Relaxed point defects in Bi14Te13S8 (R-3)

Each is one defect in a periodic cell, named by the atoms that it adds and removes. Nearby atoms may have rearranged, and its site needn't be the most stable one. Unless it was free, the lattice is the bulk crystal's, which may come from another functional.

Mo in place of one Bi atom (Bi27MoS16Te26, charge +3), loosely relaxed in r2SCAN+rVV10:
70
Lattice="-11.2059 0 0 -5.603 -9.7046 0 -5.603 -3.2349 20.4549" pbc="T T T"
Te -5.607 -9.701 0.002
S -4.776 -5.532 0.028
S -8.035 -2.828 0.011
S -4.03 -1.354 0.018
Bi -10.413 -8.688 1.728
Bi -13.531 -6.059 1.709
Bi -9.69 -4.674 1.717
Bi -5.615 -3.256 1.792
Bi -6.412 -7.302 1.883
Bi -1.711 -1.896 1.886
Bi -8.73 -0.507 1.895
S -11.231 -6.458 3.108
Te -8.039 -9.178 3.598
Te -15.183 -7.855 3.597
Te -7.333 -4.98 3.614
Te -3.262 -3.848 3.617
Te -10.46 -2.335 3.583
Te -6.279 -0.888 3.612
Te -12.776 -8.312 6.552
Te -11.922 -4.128 6.648
Te -7.955 -2.674 6.617
Te -3.932 -1.572 6.588
Te -8.54 -7.042 6.842
Te -5.073 -5.789 6.786
S -16.938 -9.342 7.297
Bi -10.408 -8.872 8.248
Bi -13.654 -5.988 8.251
Bi -9.473 -4.642 8.392
Bi -5.612 -3.326 8.407
Bi -14.339 -10.181 8.505
Bi -12.834 -1.868 8.48
Mo -6.272 -7.654 8.682
S -7.685 -8.942 10.028
S -15.572 -7.714 9.997
S -7.06 -5.521 10.019
S -12.221 -10.618 10.134
S -14.274 -3.564 10.121
Te -11.248 -6.514 10.218
S -10.319 -2.23 10.29
Bi -8.059 -2.739 11.948
Bi -9.688 -11.154 11.973
Bi -16.035 -5.462 11.99
Bi -16.793 -9.706 12.113
Bi -8.694 -6.91 12.094
Bi -11.993 -4.086 12.068
Bi -12.855 -8.347 12.198
S -5.565 -3.176 13.269
Te -18.552 -11.435 13.82
Te -10.446 -8.801 13.822
Te -13.633 -5.906 13.826
Te -9.585 -4.623 13.827
Te -14.461 -10.319 13.912
Te -17.484 -7.284 13.889
Te -16.151 -12.086 16.841
Te -19.173 -9.113 16.83
Te -15.088 -7.961 16.847
Te -11.969 -10.621 16.874
Te -7.257 -5.075 16.879
Te -14.399 -3.758 16.878
S -11.204 -6.494 17.346
Bi -13.706 -12.435 18.587
Bi -20.723 -11.048 18.58
Bi -16.813 -9.703 18.65
Bi -16.027 -5.648 18.583
Bi -12.721 -8.278 18.743
Bi -8.892 -6.884 18.74
Bi -12.023 -4.265 18.738
S -18.385 -11.596 20.426
S -14.408 -10.131 20.447
S -17.665 -7.42 20.424

Mo in place of one Bi atom (Bi27MoS16Te26, charge +1, atomic moments summing to 1.8 μB), loosely relaxed in r2SCAN+rVV10:
70
Lattice="-11.2059 0 0 -5.603 -9.7046 0 -5.603 -3.2349 20.4549" pbc="T T T"
S -4.756 -5.539 0.024
S -8.042 -2.827 0.009
S -4.034 -1.348 0.019
Te -0.005 -0.007 0
Bi -10.406 -8.693 1.725
Bi -13.536 -6.057 1.713
Bi -9.687 -4.665 1.71
Bi -5.612 -3.245 1.797
Bi -6.411 -7.299 1.876
Bi -1.706 -1.901 1.882
Bi -8.722 -0.502 1.878
S -11.222 -6.457 3.102
Te -8.034 -9.179 3.588
Te -15.183 -7.851 3.584
Te -7.331 -4.977 3.607
Te -3.268 -3.844 3.618
Te -10.456 -2.323 3.574
Te -6.278 -0.88 3.61
Te -12.825 -8.291 6.585
Te -7.972 -2.66 6.619
Te -3.894 -1.561 6.629
Te -11.915 -4.136 6.65
Te -8.519 -7.062 6.842
Te -5.102 -5.793 6.801
S -16.868 -9.481 7.337
Bi -10.427 -8.87 8.265
Bi -13.687 -5.94 8.298
Bi -9.462 -4.635 8.362
Bi -5.603 -3.29 8.425
Bi -14.464 -10.126 8.482
Bi -12.709 -1.781 8.489
Mo -6.334 -7.541 8.747
S -7.77 -8.983 10.043
S -15.531 -7.732 10.056
S -7.09 -5.468 10.089
S -12.105 -10.62 10.217
Te -11.23 -6.494 10.209
S -14.367 -3.655 10.196
S -10.326 -2.256 10.268
Bi -9.73 -11.17 11.91
Bi -15.991 -5.475 11.942
Bi -8 -2.763 11.928
Bi -16.817 -9.7 12.061
Bi -12.829 -8.377 12.127
Bi -8.691 -6.93 12.09
Bi -12.013 -4.074 12.075
S -5.587 -3.178 13.273
Te -18.554 -11.434 13.797
Te -14.457 -10.326 13.843
Te -10.459 -8.83 13.796
Te -13.606 -5.942 13.81
Te -9.579 -4.611 13.809
Te -17.485 -7.319 13.862
Te -16.149 -12.075 16.844
Te -19.179 -9.121 16.841
Te -15.087 -7.973 16.845
Te -11.973 -10.621 16.884
Te -7.252 -5.078 16.874
Te -14.394 -3.759 16.875
S -11.206 -6.49 17.351
Bi -13.707 -12.438 18.586
Bi -20.729 -11.044 18.586
Bi -16.02 -5.645 18.577
Bi -16.815 -9.707 18.652
Bi -12.732 -8.279 18.744
Bi -8.886 -6.887 18.738
Bi -12.019 -4.253 18.734
S -18.383 -11.594 20.427
S -14.398 -10.121 20.438
S -17.675 -7.408 20.421

Mo in place of one Bi atom (Bi27MoS16Te26, charge -1, atomic moments summing to 2 μB), loosely relaxed in r2SCAN+rVV10:
70
Lattice="-11.2059 0 0 -5.603 -9.7046 0 -5.603 -3.2349 20.4549" pbc="T T T"
S -4.754 -5.545 0.035
S -8.044 -2.827 0.016
S -4.037 -1.346 0.024
Te -0.008 -0.009 0.002
Bi -10.409 -8.695 1.724
Bi -13.54 -6.06 1.715
Bi -9.681 -4.668 1.712
Bi -5.61 -3.243 1.803
Bi -6.409 -7.302 1.882
Bi -1.701 -1.902 1.887
Bi -8.721 -0.505 1.882
S -11.225 -6.462 3.097
Te -8.036 -9.179 3.594
Te -15.176 -7.854 3.594
Te -7.334 -4.983 3.611
Te -3.263 -3.84 3.621
Te -10.457 -2.331 3.578
Te -6.286 -0.882 3.613
Te -12.813 -8.295 6.646
Te -7.993 -2.64 6.623
Te -3.891 -1.523 6.642
Te -11.934 -4.128 6.666
Te -8.568 -7.056 6.846
Te -5.041 -5.746 6.781
S -16.872 -9.471 7.31
Bi -13.707 -5.945 8.342
Bi -10.393 -8.87 8.353
Bi -9.492 -4.612 8.36
Bi -5.611 -3.276 8.408
Bi -14.495 -10.085 8.501
Bi -12.703 -1.747 8.505
Mo -6.368 -7.483 8.675
S -7.754 -9.057 10.121
S -15.5 -7.773 10.101
S -7.094 -5.433 10.073
S -12.116 -10.621 10.213
Te -11.207 -6.479 10.228
S -14.376 -3.654 10.192
S -10.367 -2.264 10.277
Bi -9.715 -11.167 11.873
Bi -15.991 -5.497 11.883
Bi -7.974 -2.778 11.92
Bi -16.815 -9.692 12.001
Bi -12.845 -8.391 12.103
Bi -8.68 -6.964 12.053
Bi -12.014 -4.062 12.071
S -5.59 -3.196 13.233
Te -18.575 -11.433 13.774
Te -14.405 -10.345 13.829
Te -10.456 -8.834 13.759
Te -17.475 -7.329 13.833
Te -13.626 -5.959 13.783
Te -9.569 -4.626 13.78
Te -16.148 -12.071 16.842
Te -19.178 -9.122 16.846
Te -11.961 -10.615 16.889
Te -15.085 -7.979 16.85
Te -7.254 -5.085 16.875
Te -14.391 -3.762 16.877
S -11.201 -6.489 17.368
Bi -13.711 -12.441 18.583
Bi -20.73 -11.044 18.59
Bi -16.016 -5.648 18.585
Bi -16.814 -9.711 18.662
Bi -8.882 -6.891 18.748
Bi -12.017 -4.253 18.742
Bi -12.738 -8.283 18.751
S -18.377 -11.601 20.437
S -14.397 -10.123 20.444
S -17.671 -7.409 20.424

Mo in place of one Bi atom (Bi27MoS16Te26, atomic moments summing to 2.6 μB), loosely relaxed in r2SCAN+rVV10:
70
Lattice="-11.2059 0 0 -5.603 -9.7046 0 -5.603 -3.2349 20.4549" pbc="T T T"
S -4.75 -5.542 0.029
S -8.047 -2.83 0.014
S -4.039 -1.346 0.022
Te -0.008 -0.009 0.002
Bi -10.41 -8.699 1.728
Bi -13.54 -6.058 1.718
Bi -9.685 -4.668 1.714
Bi -5.614 -3.246 1.805
Bi -6.411 -7.302 1.883
Bi -1.706 -1.902 1.887
Bi -8.728 -0.505 1.883
S -11.223 -6.46 3.105
Te -8.034 -9.177 3.595
Te -15.183 -7.856 3.595
Te -7.333 -4.982 3.618
Te -3.268 -3.842 3.625
Te -10.457 -2.327 3.579
Te -6.284 -0.88 3.615
Te -12.811 -8.29 6.631
Te -7.979 -2.647 6.62
Te -3.889 -1.528 6.632
Te -11.932 -4.129 6.653
Te -8.58 -7.062 6.836
Te -5.033 -5.749 6.779
S -16.871 -9.49 7.308
Bi -10.409 -8.868 8.33
Bi -13.7 -5.941 8.342
Bi -9.486 -4.618 8.352
Bi -5.602 -3.28 8.404
Bi -14.487 -10.09 8.499
Bi -12.704 -1.755 8.497
Mo -6.372 -7.492 8.67
S -7.765 -9.067 10.122
S -15.499 -7.761 10.095
S -7.082 -5.442 10.066
S -12.115 -10.619 10.227
Te -11.204 -6.482 10.23
S -14.372 -3.656 10.199
S -10.353 -2.258 10.274
Bi -9.717 -11.171 11.902
Bi -15.988 -5.501 11.908
Bi -7.984 -2.76 11.934
Bi -16.82 -9.687 11.995
Bi -8.672 -6.957 12.047
Bi -12.838 -8.389 12.115
Bi -12.008 -4.064 12.085
S -5.592 -3.192 13.259
Te -18.566 -11.431 13.784
Te -14.417 -10.33 13.838
Te -10.439 -8.82 13.769
Te -17.475 -7.325 13.84
Te -13.609 -5.955 13.793
Te -9.567 -4.625 13.789
Te -16.15 -12.076 16.839
Te -19.178 -9.122 16.841
Te -15.087 -7.98 16.847
Te -11.967 -10.617 16.882
Te -7.254 -5.082 16.87
Te -14.4 -3.763 16.872
S -11.209 -6.491 17.354
Bi -13.706 -12.439 18.581
Bi -20.734 -11.045 18.587
Bi -16.021 -5.647 18.577
Bi -16.818 -9.711 18.654
Bi -12.738 -8.282 18.747
Bi -8.887 -6.892 18.74
Bi -12.021 -4.251 18.733
S -18.38 -11.6 20.434
S -14.397 -10.12 20.441
S -17.681 -7.411 20.425

Mo in place of one Bi atom (Bi27MoS16Te26, charge +2, atomic moments summing to 1 μB), loosely relaxed in r2SCAN+rVV10:
70
Lattice="-11.2059 0 0 -5.603 -9.7046 0 -5.603 -3.2349 20.4549" pbc="T T T"
S -4.783 -5.532 0.01
S -4.05 -1.351 0.003
Bi -10.423 -8.686 1.715
Bi -13.55 -6.055 1.699
Bi -9.706 -4.663 1.697
Bi -5.629 -3.245 1.786
Bi -6.425 -7.299 1.869
Bi -1.725 -1.897 1.875
Bi -8.733 -0.497 1.866
S -11.241 -6.453 3.09
Te -8.052 -9.175 3.585
Te -15.189 -7.849 3.575
Te -7.352 -4.974 3.601
Te -3.279 -3.846 3.613
Te -10.466 -2.32 3.557
Te -6.291 -0.879 3.602
Te -12.77 -8.302 6.573
Te -11.868 -4.108 6.634
Te -7.939 -2.655 6.623
Te -3.871 -1.575 6.627
Te -5.08 -5.816 6.808
Te -8.484 -7.044 6.86
S -16.925 -9.416 7.362
Bi -10.375 -8.869 8.262
Bi -13.621 -5.928 8.256
Bi -9.455 -4.632 8.378
Bi -5.565 -3.32 8.436
Bi -14.353 -10.156 8.486
Bi -12.716 -1.78 8.515
Mo -6.23 -7.581 8.782
S -7.72 -8.982 10.042
S -15.524 -7.705 10.047
S -7.048 -5.53 10.061
S -12.188 -10.614 10.164
Te -11.232 -6.508 10.219
S -14.365 -3.668 10.204
S -10.304 -2.253 10.29
Bi -9.694 -11.175 11.942
Bi -8.042 -2.753 11.945
Bi -15.999 -5.442 11.994
Bi -16.816 -9.71 12.13
Bi -8.685 -6.943 12.097
Bi -11.995 -4.097 12.066
Bi -12.841 -8.373 12.161
S -5.563 -3.179 13.286
Te -18.565 -11.447 13.818
Te -10.461 -8.834 13.809
Te -13.614 -5.929 13.823
Te -9.583 -4.632 13.817
Te -14.451 -10.331 13.892
Te -17.495 -7.308 13.894
Te -16.166 -12.079 16.831
Te -19.197 -9.118 16.83
Te -15.106 -7.968 16.834
Te -11.983 -10.62 16.874
Te -7.269 -5.072 16.865
Te -14.419 -3.751 16.869
S -11.224 -6.487 17.331
Bi -13.72 -12.431 18.579
Bi -20.743 -11.04 18.582
Bi -16.834 -9.704 18.639
Bi -16.041 -5.645 18.567
Bi -12.74 -8.275 18.732
Bi -8.907 -6.879 18.728
Bi -12.039 -4.258 18.721
S -18.396 -11.589 20.414
S -14.415 -10.123 20.428
S -17.689 -7.408 20.403
Te -5.624 -3.237 20.447
S -13.653 -6.06 20.452

Mo in place of one Bi atom (Bi27MoS16Te26, charge -3, atomic moments summing to 2 μB), loosely relaxed in r2SCAN+rVV10:
70
Lattice="-11.2059 0 0 -5.603 -9.7046 0 -5.603 -3.2349 20.4549" pbc="T T T"
S -8.799 -6.906 -0.002
S -4.782 -5.557 0.049
S -8.047 -2.809 0.017
S -4.03 -1.346 0.024
Te -0.011 -0.011 0.007
Bi -10.414 -8.692 1.72
Bi -13.552 -6.067 1.702
Bi -9.681 -4.674 1.708
Bi -5.607 -3.244 1.792
Bi -6.416 -7.301 1.869
Bi -1.697 -1.906 1.889
Bi -8.711 -0.509 1.88
S -11.244 -6.472 3.074
Te -8.047 -9.186 3.592
Te -15.169 -7.847 3.581
Te -7.339 -4.985 3.591
Te -3.264 -3.838 3.614
Te -10.464 -2.357 3.565
Te -6.303 -0.906 3.613
Te -8.007 -2.626 6.629
Te -12.793 -8.32 6.689
Te -11.933 -4.126 6.686
Te -3.899 -1.522 6.662
Te -5.047 -5.737 6.766
Te -8.536 -7.037 6.861
S -16.867 -9.448 7.322
Bi -13.709 -5.959 8.34
Bi -10.348 -8.884 8.398
Bi -9.483 -4.605 8.369
Bi -5.623 -3.28 8.412
Bi -14.498 -10.08 8.505
Bi -12.709 -1.733 8.52
Mo -6.344 -7.462 8.669
S -7.715 -9.028 10.125
S -15.491 -7.779 10.106
S -7.1 -5.428 10.081
S -12.123 -10.614 10.197
Te -11.198 -6.473 10.222
S -14.392 -3.68 10.183
S -10.389 -2.265 10.278
Bi -9.692 -11.145 11.798
Bi -15.988 -5.481 11.861
Bi -7.961 -2.796 11.894
Bi -16.798 -9.689 12.007
Bi -12.022 -4.054 12.047
Bi -12.86 -8.395 12.067
Bi -8.687 -6.969 12.077
S -5.585 -3.191 13.169
Te -18.574 -11.421 13.74
Te -10.483 -8.869 13.726
Te -14.37 -10.36 13.807
Te -17.486 -7.341 13.832
Te -13.638 -5.957 13.764
Te -9.581 -4.612 13.764
Te -16.139 -12.047 16.846
Te -11.956 -10.593 16.913
Te -19.188 -9.124 16.864
Te -15.085 -7.979 16.88
Te -7.268 -5.098 16.906
Te -14.382 -3.759 16.893
S -11.186 -6.485 17.4
Bi -13.725 -12.442 18.592
Bi -20.735 -11.045 18.601
Bi -16.01 -5.654 18.611
Bi -16.824 -9.714 18.676
Bi -12.743 -8.281 18.765
Bi -8.879 -6.89 18.776
Bi -12.014 -4.262 18.758
S -18.387 -11.607 20.447
S -17.653 -7.399 20.425

Mo in place of one Bi atom (Bi27MoS16Te26, charge +3), loosely relaxed in HSE06:
70
Lattice="-11.2059 0 0 -5.603 -9.7046 0 -5.603 -3.2349 20.4549" pbc="T T T"
Te -5.608 -9.702 0.002
S -4.785 -5.527 0.03
S -8.036 -2.821 0.01
S -4.033 -1.359 0.015
Bi -10.42 -8.687 1.708
Bi -13.53 -6.056 1.689
Bi -9.69 -4.677 1.689
Bi -5.617 -3.249 1.789
Bi -6.415 -7.308 1.87
Bi -1.709 -1.896 1.87
Bi -8.738 -0.504 1.885
S -11.232 -6.456 3.059
Te -8.045 -9.183 3.548
Te -10.461 -2.34 3.537
Te -15.183 -7.85 3.551
Te -7.334 -4.977 3.567
Te -3.263 -3.833 3.576
Te -6.287 -0.883 3.584
Te -12.755 -8.327 6.564
Te -7.924 -2.719 6.643
Te -3.964 -1.573 6.607
Te -11.93 -4.161 6.674
Te -5.083 -5.792 6.823
Te -8.512 -7.031 6.877
S -16.974 -9.251 7.27
Bi -10.397 -8.85 8.235
Bi -13.649 -6.014 8.228
Bi -9.461 -4.663 8.404
Bi -5.612 -3.355 8.399
Bi -14.282 -10.219 8.519
Bi -12.885 -1.932 8.461
Mo -6.261 -7.713 8.718
S -7.677 -8.93 10.013
S -15.595 -7.728 9.989
S -7.068 -5.531 10
S -12.259 -10.599 10.112
S -14.214 -3.528 10.083
Te -11.245 -6.51 10.23
S -10.285 -2.22 10.321
Bi -8.098 -2.709 11.942
Bi -9.653 -11.161 12.008
Bi -16.053 -5.458 12.006
Bi -16.788 -9.707 12.132
Bi -8.691 -6.877 12.082
Bi -11.974 -4.099 12.074
Bi -12.825 -8.332 12.21
S -5.532 -3.172 13.243
Te -18.531 -11.437 13.823
Te -10.426 -8.797 13.805
Te -13.629 -5.9 13.799
Te -9.578 -4.61 13.807
Te -14.476 -10.295 13.904
Te -17.486 -7.267 13.874
Te -16.148 -12.086 16.873
Te -11.985 -10.612 16.918
Te -19.18 -9.116 16.863
Te -15.099 -7.963 16.882
Te -7.264 -5.09 16.92
Te -14.4 -3.761 16.922
S -11.213 -6.49 17.396
Bi -13.702 -12.443 18.598
Bi -20.74 -11.048 18.591
Bi -16.031 -5.646 18.597
Bi -16.823 -9.707 18.654
Bi -12.732 -8.269 18.767
Bi -8.904 -6.887 18.765
Bi -12.024 -4.26 18.759
S -18.393 -11.585 20.43
S -14.416 -10.134 20.448
S -17.672 -7.424 20.421

Mo in place of one Bi atom (Bi27MoS16Te26, charge +2, atomic moments summing to 1 μB), loosely relaxed in HSE06:
70
Lattice="-11.2059 0 0 -5.603 -9.7046 0 -5.603 -3.2349 20.4549" pbc="T T T"
S -4.785 -5.534 0.017
S -8.05 -2.821 0
S -4.046 -1.358 0.007
Bi -10.428 -8.688 1.697
Bi -13.546 -6.051 1.682
Bi -9.701 -4.668 1.677
Bi -5.628 -3.241 1.782
Bi -6.427 -7.306 1.858
Bi -1.714 -1.893 1.862
Bi -8.741 -0.498 1.855
S -11.239 -6.455 3.044
Te -8.059 -9.183 3.534
Te -15.188 -7.851 3.529
Te -10.461 -2.333 3.517
Te -7.348 -4.968 3.554
Te -3.277 -3.83 3.565
Te -6.296 -0.879 3.568
Te -12.769 -8.306 6.611
Te -11.871 -4.086 6.674
Te -7.931 -2.667 6.672
Te -3.875 -1.559 6.664
Te -8.446 -7.057 6.918
Te -5.087 -5.844 6.881
S -16.943 -9.405 7.378
Bi -10.373 -8.847 8.271
Bi -13.611 -5.926 8.257
Bi -9.46 -4.653 8.374
Bi -5.549 -3.33 8.431
Bi -14.351 -10.166 8.495
Bi -12.72 -1.761 8.517
Mo -6.23 -7.6 8.818
S -7.723 -8.98 10.043
S -15.53 -7.708 10.029
S -7.05 -5.539 10.043
S -12.205 -10.609 10.151
Te -11.233 -6.501 10.225
S -14.354 -3.66 10.194
S -10.291 -2.252 10.296
Bi -9.683 -11.199 11.934
Bi -8.059 -2.73 11.934
Bi -16.006 -5.437 11.976
Bi -16.822 -9.707 12.131
Bi -8.681 -6.931 12.082
Bi -11.997 -4.102 12.052
Bi -12.82 -8.369 12.158
S -5.55 -3.183 13.245
Te -18.558 -11.444 13.792
Te -10.446 -8.849 13.762
Te -13.631 -5.922 13.774
Te -9.58 -4.63 13.768
Te -14.457 -10.323 13.86
Te -17.498 -7.306 13.862
Te -16.16 -12.073 16.867
Te -11.997 -10.612 16.922
Te -19.198 -9.123 16.869
Te -15.117 -7.965 16.872
Te -7.273 -5.083 16.91
Te -14.41 -3.754 16.918
S -11.226 -6.485 17.386
Bi -13.717 -12.438 18.592
Bi -20.755 -11.044 18.593
Bi -16.837 -9.705 18.646
Bi -16.042 -5.641 18.583
Bi -12.034 -4.253 18.741
Bi -12.749 -8.269 18.754
Bi -8.911 -6.885 18.751
S -18.404 -11.583 20.417
S -14.417 -10.126 20.43
S -17.689 -7.408 20.404
Te -5.628 -3.238 20.449

Mo in place of one Bi atom (Bi27MoS16Te26, charge +1, atomic moments summing to 1.8 μB), loosely relaxed in HSE06:
70
Lattice="-11.2059 0 0 -5.603 -9.7046 0 -5.603 -3.2349 20.4549" pbc="T T T"
S -4.759 -5.541 0.028
S -8.043 -2.825 0.009
S -4.032 -1.355 0.02
Te -0.007 -0.008 0.001
Bi -10.413 -8.696 1.708
Bi -13.534 -6.052 1.694
Bi -9.683 -4.671 1.689
Bi -5.611 -3.243 1.79
Bi -6.41 -7.308 1.864
Bi -1.696 -1.899 1.867
Bi -8.729 -0.502 1.865
S -11.222 -6.459 3.054
Te -8.038 -9.187 3.54
Te -15.175 -7.854 3.538
Te -10.448 -2.335 3.529
Te -7.326 -4.976 3.56
Te -3.263 -3.828 3.572
Te -6.285 -0.884 3.576
Te -12.83 -8.3 6.628
Te -11.917 -4.115 6.698
Te -7.969 -2.66 6.658
Te -3.894 -1.544 6.664
Te -8.492 -7.069 6.901
Te -5.109 -5.807 6.879
S -16.862 -9.489 7.358
Bi -10.426 -8.85 8.28
Bi -13.681 -5.942 8.305
Bi -9.465 -4.645 8.365
Bi -5.593 -3.288 8.425
Bi -14.474 -10.133 8.497
Bi -12.707 -1.763 8.498
Mo -6.336 -7.552 8.785
S -7.771 -8.98 10.045
S -15.53 -7.729 10.048
S -7.093 -5.464 10.084
S -12.101 -10.617 10.216
Te -11.232 -6.49 10.213
S -14.368 -3.659 10.195
S -10.319 -2.253 10.275
Bi -9.733 -11.191 11.9
Bi -15.997 -5.477 11.92
Bi -8.007 -2.737 11.911
Bi -16.82 -9.699 12.061
Bi -12.805 -8.377 12.118
Bi -8.688 -6.916 12.068
Bi -12.014 -4.079 12.064
S -5.584 -3.183 13.23
Te -10.441 -8.842 13.749
Te -18.544 -11.433 13.764
Te -14.462 -10.314 13.806
Te -17.493 -7.323 13.824
Te -13.619 -5.948 13.757
Te -9.57 -4.605 13.756
Te -16.143 -12.075 16.882
Te -11.982 -10.614 16.93
Te -19.177 -9.126 16.881
Te -15.102 -7.972 16.885
Te -7.258 -5.087 16.919
Te -14.394 -3.758 16.921
S -11.21 -6.488 17.4
Bi -13.703 -12.443 18.598
Bi -20.74 -11.047 18.598
Bi -16.023 -5.64 18.592
Bi -16.818 -9.71 18.659
Bi -12.74 -8.273 18.762
Bi -8.893 -6.893 18.759
Bi -12.018 -4.251 18.75
S -18.39 -11.589 20.428
S -14.4 -10.125 20.44
S -17.677 -7.409 20.418

Mo in place of one Bi atom (Bi27MoS16Te26, atomic moments summing to 2.7 μB), relaxed in HSE06:
70
Lattice="-11.2059 0 0 -5.603 -9.7046 0 -5.603 -3.2349 20.4549" pbc="T T T"
S -4.752 -5.543 0.033
S -8.046 -2.828 0.015
S -4.035 -1.351 0.023
Te -0.01 -0.008 0.003
Bi -10.416 -8.702 1.711
Bi -13.538 -6.051 1.699
Bi -9.679 -4.673 1.694
Bi -5.61 -3.242 1.798
Bi -6.41 -7.311 1.872
Bi -1.694 -1.899 1.871
Bi -8.733 -0.505 1.87
S -11.222 -6.461 3.054
Te -8.037 -9.189 3.548
Te -15.177 -7.856 3.546
Te -10.448 -2.336 3.536
Te -7.326 -4.978 3.568
Te -3.262 -3.826 3.578
Te -6.289 -0.884 3.58
Te -12.823 -8.294 6.673
Te -11.942 -4.117 6.701
Te -7.974 -2.647 6.662
Te -3.892 -1.514 6.666
Te -5.045 -5.766 6.846
Te -8.547 -7.059 6.894
S -16.868 -9.501 7.321
Bi -10.408 -8.849 8.336
Bi -13.701 -5.944 8.352
Bi -9.493 -4.628 8.354
Bi -5.595 -3.282 8.405
Bi -14.503 -10.095 8.513
Bi -12.7 -1.737 8.507
Mo -6.369 -7.507 8.703
S -7.77 -9.07 10.135
S -15.484 -7.77 10.105
S -7.086 -5.44 10.061
S -12.115 -10.612 10.222
Te -11.205 -6.479 10.228
S -14.371 -3.66 10.197
S -10.351 -2.252 10.28
Bi -9.716 -11.186 11.889
Bi -15.995 -5.509 11.883
Bi -7.982 -2.739 11.919
Bi -16.829 -9.682 11.983
Bi -8.673 -6.945 12.029
Bi -12.82 -8.388 12.106
Bi -12.009 -4.072 12.074
S -5.587 -3.195 13.213
Te -18.559 -11.43 13.745
Te -10.425 -8.829 13.725
Te -13.626 -5.959 13.744
Te -9.562 -4.621 13.74
Te -14.422 -10.32 13.792
Te -17.481 -7.328 13.802
Te -16.145 -12.074 16.879
Te -11.977 -10.613 16.93
Te -19.176 -9.128 16.885
Te -15.1 -7.975 16.89
Te -7.258 -5.09 16.917
Te -14.398 -3.761 16.922
S -11.21 -6.489 17.407
Bi -13.703 -12.444 18.594
Bi -20.744 -11.048 18.601
Bi -16.023 -5.64 18.594
Bi -16.82 -9.713 18.663
Bi -12.747 -8.276 18.766
Bi -8.89 -6.897 18.762
Bi -12.019 -4.247 18.75
S -18.386 -11.594 20.435
S -14.397 -10.123 20.444
S -17.68 -7.411 20.424

Mo in place of one Bi atom (Bi27MoS16Te26, charge -1, atomic moments summing to 2 μB), loosely relaxed in HSE06:
70
Lattice="-11.2059 0 0 -5.603 -9.7046 0 -5.603 -3.2349 20.4549" pbc="T T T"
S -4.758 -5.546 0.037
S -8.045 -2.824 0.015
S -4.032 -1.352 0.024
Te -0.008 -0.01 0.003
Bi -10.414 -8.697 1.705
Bi -13.54 -6.051 1.692
Bi -9.676 -4.672 1.69
Bi -5.607 -3.24 1.795
Bi -6.408 -7.307 1.867
Bi -1.689 -1.9 1.87
Bi -8.723 -0.504 1.87
S -11.226 -6.462 3.042
Te -8.038 -9.189 3.537
Te -15.17 -7.852 3.535
Te -10.447 -2.34 3.528
Te -7.33 -4.98 3.555
Te -3.256 -3.823 3.566
Te -6.29 -0.889 3.573
Te -12.814 -8.307 6.703
Te -11.944 -4.116 6.72
Te -7.991 -2.639 6.668
Te -3.897 -1.513 6.683
Te -5.048 -5.749 6.838
Te -8.553 -7.042 6.898
S -16.866 -9.495 7.327
Bi -13.713 -5.949 8.346
Bi -10.385 -8.854 8.357
Bi -9.497 -4.621 8.358
Bi -5.608 -3.28 8.404
Bi -14.508 -10.089 8.522
Bi -12.702 -1.733 8.517
Mo -6.366 -7.506 8.704
S -7.764 -9.065 10.138
S -15.489 -7.776 10.11
S -7.094 -5.436 10.068
S -12.111 -10.613 10.21
Te -11.212 -6.478 10.223
S -14.376 -3.661 10.19
S -10.367 -2.262 10.281
Bi -9.715 -11.187 11.867
Bi -15.998 -5.503 11.863
Bi -7.975 -2.753 11.906
Bi -16.824 -9.686 11.987
Bi -8.677 -6.949 12.033
Bi -12.827 -8.392 12.1
Bi -12.014 -4.064 12.059
S -5.588 -3.197 13.195
Te -18.565 -11.43 13.736
Te -10.438 -8.838 13.72
Te -13.631 -5.962 13.732
Te -9.565 -4.616 13.729
Te -14.419 -10.329 13.787
Te -17.484 -7.332 13.794
Te -16.141 -12.068 16.887
Te -11.972 -10.608 16.941
Te -19.172 -9.13 16.894
Te -15.094 -7.977 16.901
Te -7.26 -5.094 16.933
Te -14.39 -3.76 16.934
S -11.201 -6.488 17.423
Bi -13.708 -12.445 18.596
Bi -20.739 -11.045 18.601
Bi -16.018 -5.645 18.601
Bi -16.815 -9.713 18.669
Bi -12.747 -8.277 18.77
Bi -8.883 -6.9 18.771
Bi -12.014 -4.25 18.761
S -18.384 -11.595 20.438
S -14.396 -10.127 20.446
S -17.669 -7.409 20.421
